Relaxed structures: Pnma NiSi(111) on Fm-3m Au(111)

2 cells of NiSi(111) on 11 of Au(111), with [10-1] along [2-31]; the film is strained by +4.3% and +1.7% in the plane and −1.5% along its normal. The learned potential PET-MAD placed the film on the substrate, for up to three pairs of terminations. DFT then relaxed up to 6 Å on each side of the interface, with the rest of the substrate held and the rest of the film rigid, and the same atoms of each slab alone.

The interface (55 Au, 40 Ni and 40 Si atoms), relaxed in r2SCAN+rVV10:
135
Lattice="-1.4537 7.5535 0 -10.1757 -2.5178 0 0 0 35.84" pbc="T T F"
Au -10.174 -0.842 6.739
Au -7.267 -0.842 6.739
Au -4.36 -0.842 6.739
Au -8.721 1.676 6.739
Au -5.813 1.676 6.739
Au -2.906 1.676 6.739
Au -10.174 4.194 6.739
Au -7.267 4.194 6.739
Au -4.36 4.194 6.739
Au -1.452 4.194 6.739
Au -2.906 6.712 6.739
Au -8.722 -0.004 9.167
Au -5.814 -0.004 9.167
Au -2.907 -0.004 9.167
Au -10.176 2.514 9.167
Au -7.268 2.514 9.167
Au -4.361 2.514 9.167
Au -1.454 2.514 9.167
Au -8.722 5.032 9.167
Au -5.814 5.032 9.167
Au -2.907 5.032 9.167
Au -1.454 7.549 9.167
Au -8.722 -1.679 11.538
Au -10.176 0.839 11.538
Au -7.268 0.839 11.538
Au -4.361 0.839 11.538
Au -1.454 0.839 11.538
Au -8.722 3.357 11.538
Au -5.815 3.357 11.538
Au -2.907 3.357 11.538
Au -7.268 5.875 11.538
Au -4.361 5.875 11.538
Au -1.454 5.875 11.538
Au -10.247 -0.897 13.821
Au -1.39 4.215 13.844
Au -7.241 -0.878 13.87
Au -4.393 -0.8 13.861
Au -8.638 1.653 13.851
Au -2.943 1.763 13.88
Au -4.358 4.244 13.911
Au -2.905 6.757 13.904
Au -5.808 1.73 14.016
Au -10.168 4.227 14.023
Au -7.263 4.204 13.975
Au -8.876 -0.329 16.05
Au -2.566 5.21 16.146
Au -3.023 0.161 16.161
Au -9.925 2.376 16.178
Au -6.005 0.07 16.344
Au -1.503 2.582 16.315
Au -5.736 5.22 16.281
Au -4.278 2.736 16.41
Au -7.058 2.765 16.523
Au -8.791 4.977 16.489
Au -0.307 0.168 17.293
Ni -8.184 1.041 18.031
Ni -3.941 5.981 18.091
Si -4.345 -0.293 18.344
Si -10.144 2.223 18.536
Si -4.643 3.981 18.635
Si -7.455 4.199 18.616
Ni -6.571 -1.125 18.694
Si -8.913 -0.934 18.705
Ni -2.232 3.934 18.696
Si -1.603 1.774 18.766
Ni -3.992 1.878 19.005
Ni -9.836 4.433 19.031
Si -6.259 1.22 19.142
Si -1.98 6.186 19.196
Ni -5.843 5.484 19.939
Ni -2.497 -0.004 19.961
Ni -10.181 0.485 20.036
Ni -8.284 2.512 19.958
Si -6.404 -0.781 20.887
Si -2.066 4.247 20.917
Ni -8.689 -1.469 21.056
Ni -4.347 3.559 21.05
Si -0.967 1.258 21.242
Si -6.788 3.796 21.222
Si -3.753 1.384 21.259
Si -9.558 3.9 21.254
Ni -6.23 1.567 21.42
Ni -1.882 6.598 21.423
Si -4.145 5.844 21.548
Si -8.468 0.818 21.582
Ni -4.642 -0.465 22.306
Ni -10.46 2.053 22.317
Ni -2.256 2.654 22.605
Ni -8.069 5.177 22.601
Si -8.624 -1.159 23.319
Si -4.263 3.876 23.319
Ni -0.695 0.638 23.506
Ni -6.509 3.156 23.506
Si -5.957 0.944 23.665
Si -3.178 0.851 23.697
Si -8.993 3.369 23.697
Si -1.596 5.98 23.665
Ni -8.435 1.158 23.858
Ni -4.074 6.194 23.858
Si -10.684 0.438 24.043
Si -6.323 5.473 24.043
Ni -6.871 -0.866 24.747
Ni -2.51 4.17 24.747
Ni -4.466 2.25 25.02
Ni -10.281 4.767 25.02
Si -0.635 0.973 25.776
Si -6.449 3.491 25.776
Ni -2.902 0.252 25.953
Ni -8.717 2.77 25.953
Si -5.363 0.407 26.086
Si -8.112 0.585 26.117
Si -11.177 2.925 26.086
Si -3.751 5.62 26.117
Ni -10.614 0.74 26.323
Ni -6.253 5.775 26.323
Si -2.7 2.541 26.447
Si -8.514 5.059 26.447
Ni -9.005 -1.23 27.168
Ni -4.644 3.806 27.168
Ni -6.561 1.822 27.409
Ni -2.2 6.857 27.409
Ni -4.969 -0.021 28.311
Si -2.691 0.582 28.286
Ni -10.783 2.497 28.311
Si -8.505 3.099 28.286
Si -7.455 0.026 28.54
Si -3.093 5.062 28.54
Ni -2.296 2.927 28.59
Ni -8.111 5.445 28.59
Si -9.94 0.451 28.667
Si -5.579 5.487 28.667
Si -4.592 2.185 28.836
Si -10.406 4.703 28.836
Ni -0.614 1.005 29.098
Ni -6.428 3.523 29.098

The strained slab of Pnma NiSi(111) alone (40 Ni and 40 Si atoms), relaxed in r2SCAN+rVV10:
80
Lattice="-1.4537 7.5535 0 -10.1757 -2.5178 0 0 0 24" pbc="T T F"
Ni -8.501 0.787 6.546
Ni -4.14 5.823 6.545
Si -4.512 -0.386 6.83
Si -10.326 2.132 6.83
Si -9.298 -1.194 7.002
Si -4.937 3.842 7.002
Ni -6.805 -1.168 7.115
Si -1.651 1.736 7.077
Ni -2.444 3.868 7.115
Si -7.466 4.254 7.077
Si -6.423 1.181 7.365
Ni -4.133 1.795 7.385
Ni -9.948 4.313 7.385
Si -2.062 6.217 7.365
Ni -2.53 -0.044 8.255
Ni -8.345 2.474 8.255
Ni -10.265 0.5 8.479
Ni -5.904 5.535 8.479
Si -6.411 -0.767 9.238
Si -2.05 4.269 9.238
Ni -8.682 -1.481 9.365
Ni -4.321 3.555 9.365
Si -0.998 1.216 9.55
Si -6.813 3.734 9.55
Si -3.738 1.367 9.586
Si -9.553 3.884 9.586
Ni -6.212 1.543 9.704
Ni -1.851 6.579 9.704
Si -8.464 0.801 9.892
Si -4.103 5.837 9.892
Ni -4.636 -0.469 10.669
Ni -10.45 2.049 10.669
Ni -2.234 2.646 10.932
Ni -8.049 5.164 10.932
Si -8.599 -1.165 11.639
Si -4.237 3.871 11.639
Ni -0.669 0.633 11.825
Ni -6.484 3.151 11.825
Si -3.153 0.846 12.017
Si -5.932 0.939 11.985
Si -8.967 3.364 12.017
Si -1.571 5.974 11.985
Ni -8.41 1.153 12.177
Ni -4.049 6.189 12.177
Si -10.659 0.432 12.363
Si -6.298 5.468 12.363
Ni -6.845 -0.871 13.066
Ni -2.484 4.165 13.066
Ni -4.441 2.244 13.339
Ni -10.255 4.762 13.339
Si -0.609 0.967 14.096
Si -6.424 3.485 14.096
Ni -2.877 0.247 14.273
Ni -8.691 2.764 14.273
Si -5.337 0.402 14.406
Si -8.086 0.579 14.437
Si -11.152 2.92 14.406
Si -3.725 5.615 14.437
Ni -10.589 0.734 14.643
Ni -6.228 5.77 14.643
Si -2.674 2.536 14.767
Si -8.489 5.054 14.767
Ni -8.98 -1.235 15.488
Ni -4.619 3.8 15.488
Ni -6.535 1.816 15.729
Ni -2.174 6.852 15.729
Ni -4.943 -0.026 16.631
Si -2.665 0.576 16.605
Ni -10.758 2.492 16.631
Si -8.48 3.094 16.605
Si -7.429 0.021 16.86
Ni -2.271 2.922 16.91
Si -3.068 5.056 16.86
Ni -8.085 5.44 16.91
Si -9.915 0.446 16.987
Si -5.554 5.481 16.987
Si -4.566 2.18 17.155
Si -10.381 4.697 17.155
Ni -0.588 1 17.418
Ni -6.403 3.518 17.418

The interface (55 Au, 40 Ni and 40 Si atoms), relaxed in r2SCAN+rVV10:
135
Lattice="-1.4537 7.5535 0 -10.1757 -2.5178 0 0 0 35.84" pbc="T T F"
Au -10.174 -0.842 6.597
Au -7.267 -0.842 6.597
Au -4.36 -0.842 6.597
Au -8.721 1.676 6.597
Au -5.813 1.676 6.597
Au -2.906 1.676 6.597
Au -10.174 4.194 6.597
Au -7.267 4.194 6.597
Au -4.36 4.194 6.597
Au -1.452 4.194 6.597
Au -2.906 6.712 6.597
Au -8.722 -0.004 9.024
Au -5.814 -0.004 9.024
Au -2.907 -0.004 9.024
Au -10.176 2.514 9.024
Au -7.268 2.514 9.024
Au -4.361 2.514 9.024
Au -1.454 2.514 9.024
Au -8.722 5.032 9.024
Au -5.814 5.032 9.024
Au -2.907 5.032 9.024
Au -1.454 7.549 9.024
Au -8.722 -1.679 11.396
Au -10.176 0.839 11.396
Au -7.268 0.839 11.396
Au -4.361 0.839 11.396
Au -1.454 0.839 11.396
Au -8.722 3.357 11.396
Au -5.815 3.357 11.396
Au -2.907 3.357 11.396
Au -7.268 5.875 11.396
Au -4.361 5.875 11.396
Au -1.454 5.875 11.396
Au -4.384 -0.807 13.706
Au -8.693 1.639 13.711
Au -7.274 4.218 13.697
Au -1.427 4.167 13.709
Au -2.836 6.716 13.716
Au -10.126 -0.87 13.847
Au -7.263 -0.804 13.81
Au -5.737 1.696 13.842
Au -2.879 1.73 13.765
Au -10.167 4.232 13.789
Au -4.367 4.183 13.773
Au -2.869 -0.006 15.926
Au -10.157 2.493 16.001
Au -7.268 2.607 16.029
Au -2.84 5.025 16.028
Au -5.865 5.11 16.039
Au -8.792 5.118 16.142
Au -1.398 2.385 16.161
Au -5.775 0.179 16.286
Au -8.706 0.031 16.386
Au -4.329 2.705 16.778
Au -1.438 7.316 16.91
Si -8.511 2.127 18.079
Si -2.743 -0.362 18.247
Si -7.16 -0.951 18.272
Si -10.288 -0.811 18.388
Ni -10.778 1.363 18.36
Si -5.756 4.134 18.365
Si -2.881 4.181 18.369
Ni -6.348 6.33 18.392
Ni -8.141 4.349 18.622
Si -4.838 1.122 18.66
Ni -2.469 1.896 18.673
Si -10.423 3.651 18.722
Ni -0.876 -0.124 19.537
Ni -6.691 2.377 19.545
Ni -8.589 0.366 19.588
Ni -4.257 5.438 19.707
Si -10.682 1.686 20.541
Ni -7.133 -1.55 20.65
Si -4.857 -0.841 20.566
Ni -2.779 3.495 20.7
Si -9.563 -1.326 20.85
Si -2.176 1.29 20.86
Si -5.226 3.688 20.879
Si -7.982 3.811 20.857
Ni -4.654 1.479 21.003
Ni -10.464 4.008 21.017
Si -6.911 0.736 21.176
Si -2.537 5.793 21.203
Ni -8.899 1.973 21.934
Ni -3.087 -0.548 21.959
Ni -0.693 2.568 22.219
Ni -6.515 5.087 22.232
Si -7.078 -1.234 22.927
Si -2.718 3.807 22.95
Ni -9.313 -1.965 23.127
Ni -4.952 3.07 23.127
Si -1.621 0.766 23.319
Si -4.4 0.858 23.287
Si -7.436 3.283 23.319
Si -10.215 3.376 23.287
Ni -6.878 1.073 23.479
Ni -2.517 6.108 23.479
Si -9.127 0.352 23.665
Si -4.766 5.388 23.665
Ni -5.312 -0.948 24.363
Ni -0.951 4.088 24.363
Ni -2.92 2.165 24.643
Ni -8.735 4.683 24.643
Si -9.247 -1.631 25.402
Si -4.886 3.404 25.402
Ni -1.344 0.162 25.57
Ni -7.158 2.68 25.57
Si -3.805 0.321 25.724
Si -9.62 2.839 25.724
Si -6.574 0.476 25.75
Si -2.213 5.512 25.75
Ni -9.069 0.647 25.942
Ni -4.708 5.683 25.942
Si -1.16 2.478 26.044
Si -6.975 4.996 26.044
Ni -7.49 -1.306 26.881
Ni -3.129 3.73 26.881
Ni -5.014 1.741 27.007
Ni -10.829 4.259 27.007
Si -1.228 0.593 27.837
Si -7.042 3.111 27.837
Ni -3.481 -0.144 27.954
Ni -9.295 2.374 27.954
Si -5.879 -0.044 28.196
Ni -0.855 2.841 28.217
Si -1.518 4.992 28.196
Ni -6.669 5.359 28.217
Si -8.645 0.23 28.288
Si -4.284 5.266 28.288
Si -3.165 2.071 28.53
Si -8.98 4.589 28.53
Ni -9.397 -1.735 28.863
Ni -5.036 3.301 28.863
Ni -7.077 1.458 29.257
Ni -2.716 6.493 29.257

The strained slab of Pnma NiSi(111) alone (40 Ni and 40 Si atoms), relaxed in r2SCAN+rVV10:
80
Lattice="-1.4537 7.5535 0 -10.1757 -2.5178 0 0 0 24" pbc="T T F"
Si -3.048 -0.374 6.523
Si -8.862 2.144 6.523
Si -7.543 -1.141 6.63
Si -10.192 -0.866 6.582
Si -3.182 3.895 6.63
Si -5.831 4.169 6.582
Ni -5.191 -1.26 6.665
Ni -0.83 3.776 6.665
Si -4.923 1.133 6.909
Ni -2.534 1.766 6.932
Si -10.737 3.651 6.909
Ni -8.348 4.284 6.932
Ni -0.936 -0.162 7.673
Ni -6.751 2.356 7.673
Ni -8.661 0.41 7.993
Ni -4.3 5.445 7.992
Si -4.838 -0.824 8.793
Si -10.653 1.694 8.793
Ni -7.089 -1.571 8.932
Ni -2.728 3.465 8.932
Si -9.595 -1.39 9.062
Si -2.131 1.264 9.101
Si -5.234 3.646 9.062
Si -7.946 3.782 9.101
Ni -4.6 1.47 9.251
Ni -10.415 3.988 9.251
Si -6.865 0.74 9.401
Si -2.504 5.776 9.401
Ni -3.039 -0.563 10.205
Ni -8.853 1.955 10.205
Ni -0.638 2.553 10.45
Ni -6.453 5.071 10.45
Si -7.015 -1.233 11.178
Si -2.654 3.803 11.178
Ni -9.251 -1.974 11.355
Ni -4.89 3.062 11.355
Si -4.338 0.85 11.515
Si -1.559 0.757 11.547
Si -7.374 3.275 11.547
Si -10.153 3.368 11.515
Ni -6.816 1.064 11.707
Ni -2.455 6.1 11.707
Si -9.065 0.344 11.893
Si -4.704 5.38 11.893
Ni -5.25 -0.956 12.592
Ni -0.889 4.08 12.592
Ni -2.858 2.157 12.872
Ni -8.673 4.674 12.872
Si -9.185 -1.64 13.63
Si -4.824 3.396 13.63
Ni -1.282 0.153 13.799
Ni -7.096 2.671 13.799
Si -3.743 0.313 13.953
Si -6.512 0.468 13.978
Si -9.558 2.83 13.953
Si -2.151 5.503 13.978
Ni -9.007 0.639 14.171
Ni -4.646 5.675 14.171
Si -1.098 2.47 14.272
Si -6.913 4.987 14.272
Ni -7.428 -1.314 15.109
Ni -3.067 3.721 15.109
Ni -4.952 1.732 15.236
Ni -10.767 4.25 15.236
Si -1.166 0.585 16.066
Si -6.98 3.102 16.066
Ni -3.419 -0.152 16.183
Ni -9.233 2.366 16.183
Si -5.817 -0.052 16.424
Ni -0.792 2.833 16.446
Si -1.456 4.983 16.424
Ni -6.607 5.351 16.446
Si -8.583 0.222 16.517
Si -4.222 5.258 16.517
Si -3.103 2.063 16.758
Si -8.918 4.581 16.758
Ni -9.335 -1.743 17.092
Ni -4.974 3.293 17.092
Ni -7.015 1.449 17.486
Ni -2.654 6.485 17.486

The interface (55 Au, 40 Ni and 40 Si atoms), relaxed in r2SCAN+rVV10:
135
Lattice="-1.4537 7.5535 0 -10.1757 -2.5178 0 0 0 35.84" pbc="T T F"
Au -10.174 -0.842 6.795
Au -7.267 -0.842 6.795
Au -4.36 -0.842 6.795
Au -8.721 1.676 6.795
Au -5.813 1.676 6.795
Au -2.906 1.676 6.795
Au -10.174 4.194 6.795
Au -7.267 4.194 6.795
Au -4.36 4.194 6.795
Au -1.452 4.194 6.795
Au -2.906 6.712 6.795
Au -8.722 -0.004 9.223
Au -5.814 -0.004 9.223
Au -2.907 -0.004 9.223
Au -10.176 2.514 9.223
Au -7.268 2.514 9.223
Au -4.361 2.514 9.223
Au -1.454 2.514 9.223
Au -8.722 5.032 9.223
Au -5.814 5.032 9.223
Au -2.907 5.032 9.223
Au -1.454 7.549 9.223
Au -8.722 -1.679 11.594
Au -10.176 0.839 11.594
Au -7.268 0.839 11.594
Au -4.361 0.839 11.594
Au -1.454 0.839 11.594
Au -8.722 3.357 11.594
Au -5.815 3.357 11.594
Au -2.907 3.357 11.594
Au -7.268 5.875 11.594
Au -4.361 5.875 11.594
Au -1.454 5.875 11.594
Au -7.131 -0.875 13.876
Au -10.189 -0.833 13.911
Au -7.337 4.101 13.867
Au -4.313 4.202 13.928
Au -1.447 4.311 13.912
Au -4.309 -0.773 14.04
Au -8.739 1.683 13.974
Au -2.916 1.728 13.963
Au -10.203 4.259 13.997
Au -2.915 6.739 14.026
Au -5.813 1.67 14.084
Au -8.5 -0.123 16.081
Au -5.95 4.82 16.053
Au -1.354 2.784 16.174
Au -2.771 0.251 16.409
Au -10.373 2.756 16.422
Au -8.713 5 16.39
Au -10.179 -2.334 16.48
Au -7.335 2.322 16.522
Au -4.364 2.554 16.495
Au -3.069 5.135 16.54
Au -5.638 -0.044 16.689
Ni -9.572 0.931 18.037
Ni -5.136 6.029 18.039
Ni -1.367 1.581 18.372
Ni -7.146 4.178 18.356
Si -3.233 2.915 18.66
Si -9.079 5.4 18.765
Ni -5.552 2.126 19.041
Si -7.98 2.223 19.006
Si -10.725 2.511 19.031
Si -2.158 -0.308 19.068
Si -4.915 -0.036 19.118
Ni -11.377 4.641 19.092
Ni -7.31 0.064 19.295
Ni -2.933 5.103 19.307
Si -9.589 -0.669 19.531
Si -5.225 4.393 19.535
Ni -1.376 3.218 20.209
Ni -7.226 5.726 20.267
Ni -3.311 1.248 20.384
Ni -9.104 3.74 20.387
Si -5.307 2.453 21.24
Si -11.133 4.97 21.278
Ni -7.571 1.768 21.365
Ni -3.21 6.787 21.388
Si -2.654 4.581 21.545
Si -4.233 -0.543 21.581
Si -7.037 -0.43 21.552
Si -10.059 1.971 21.564
Ni -9.505 -0.241 21.769
Ni -5.134 4.794 21.771
Si -1.588 1.561 21.894
Si -7.386 4.061 21.909
Ni -3.564 2.766 22.673
Ni -9.373 5.287 22.673
Ni -5.552 0.849 22.939
Ni -1.185 5.876 22.944
Si -7.554 2.07 23.657
Si -3.193 7.106 23.657
Ni -9.801 1.35 23.843
Ni -5.44 6.385 23.843
Si -6.47 -0.955 24.035
Si -9.249 -0.862 24.003
Si -2.109 4.081 24.035
Si -4.888 4.173 24.003
Ni -1.551 1.87 24.196
Ni -7.366 4.388 24.196
Si -3.8 1.149 24.381
Si -9.615 3.667 24.381
Ni -5.809 2.373 25.102
Ni -1.448 7.408 25.102
Ni -7.758 0.448 25.352
Ni -3.397 5.483 25.352
Si -3.932 -0.852 26.129
Si -9.747 1.665 26.129
Ni -1.829 3.465 26.252
Ni -7.644 5.983 26.252
Si -8.671 -1.375 26.458
Si -1.232 1.292 26.475
Si -4.31 3.661 26.458
Si -7.047 3.81 26.475
Ni -3.76 1.453 26.649
Ni -9.575 3.971 26.649
Si -5.986 0.704 26.771
Si -1.625 5.74 26.771
Ni -2.164 -0.519 27.537
Ni -7.978 1.999 27.537
Ni -9.894 0.048 27.869
Ni -5.533 5.084 27.869
Si -5.982 -1.289 28.589
Si -1.621 3.747 28.589
Ni -8.332 -1.877 28.67
Ni -3.971 3.158 28.67
Si -0.652 0.74 28.932
Ni -5.658 1.102 28.932
Si -3.229 1.055 28.932
Si -6.466 3.258 28.932
Si -9.044 3.573 28.932
Ni -1.297 6.138 28.932
Si -7.82 0.283 29.04
Si -3.459 5.319 29.04

The strained slab of Pnma NiSi(111) alone (40 Ni and 40 Si atoms), relaxed in r2SCAN+rVV10:
80
Lattice="-1.4537 7.5535 0 -10.1757 -2.5178 0 0 0 24" pbc="T T F"
Ni -9.556 0.942 6.513
Ni -5.195 5.978 6.513
Ni -1.434 1.648 6.898
Ni -7.249 4.166 6.898
Si -3.311 2.888 7.247
Si -9.126 5.405 7.247
Si -2.154 -0.345 7.436
Si -7.968 2.173 7.436
Si -4.963 -0.056 7.494
Si -10.778 2.461 7.494
Ni -5.601 2.092 7.571
Ni -11.416 4.61 7.571
Ni -7.324 0.038 7.819
Ni -2.963 5.074 7.819
Si -9.606 -0.696 7.932
Si -5.245 4.34 7.932
Ni -1.428 3.198 8.746
Ni -7.242 5.715 8.746
Ni -3.323 1.204 8.862
Ni -9.137 3.722 8.862
Si -5.3 2.453 9.724
Si -11.115 4.971 9.724
Ni -7.574 1.776 9.812
Ni -3.213 6.812 9.812
Si -4.253 -0.556 10.005
Si -7.021 -0.424 10.035
Si -10.068 1.961 10.005
Si -2.66 4.612 10.035
Ni -9.492 -0.244 10.188
Ni -5.131 4.792 10.188
Si -1.569 1.527 10.359
Si -7.384 4.044 10.359
Ni -3.54 2.765 11.131
Ni -9.355 5.283 11.131
Ni -5.522 0.847 11.397
Ni -1.161 5.882 11.397
Si -7.522 2.07 12.104
Si -3.161 7.105 12.104
Ni -9.768 1.349 12.29
Ni -5.407 6.385 12.29
Si -9.216 -0.863 12.45
Si -4.855 4.173 12.45
Si -6.437 -0.955 12.482
Si -2.076 4.08 12.482
Ni -1.518 1.87 12.642
Ni -7.333 4.388 12.642
Si -3.767 1.149 12.828
Si -9.582 3.667 12.828
Ni -5.776 2.372 13.548
Ni -11.591 4.89 13.548
Ni -7.726 0.447 13.799
Ni -3.365 5.483 13.799
Si -3.899 -0.853 14.575
Si -9.714 1.665 14.575
Ni -1.796 3.464 14.699
Ni -7.611 5.982 14.699
Si -8.639 -1.375 14.905
Si -1.2 1.291 14.921
Si -4.277 3.661 14.905
Si -7.014 3.809 14.921
Ni -3.727 1.453 15.095
Ni -9.542 3.97 15.095
Si -5.953 0.704 15.218
Si -1.592 5.74 15.218
Ni -2.131 -0.52 15.984
Ni -7.945 1.998 15.984
Ni -9.861 0.048 16.316
Ni -5.5 5.083 16.316
Si -5.949 -1.289 17.036
Si -1.588 3.746 17.036
Ni -8.299 -1.878 17.116
Ni -3.938 3.158 17.116
Si -0.619 0.739 17.378
Ni -5.625 1.102 17.379
Si -3.196 1.055 17.378
Si -6.433 3.257 17.378
Si -9.011 3.573 17.378
Ni -1.264 6.138 17.379
Si -7.788 0.283 17.487
Si -3.427 5.319 17.487
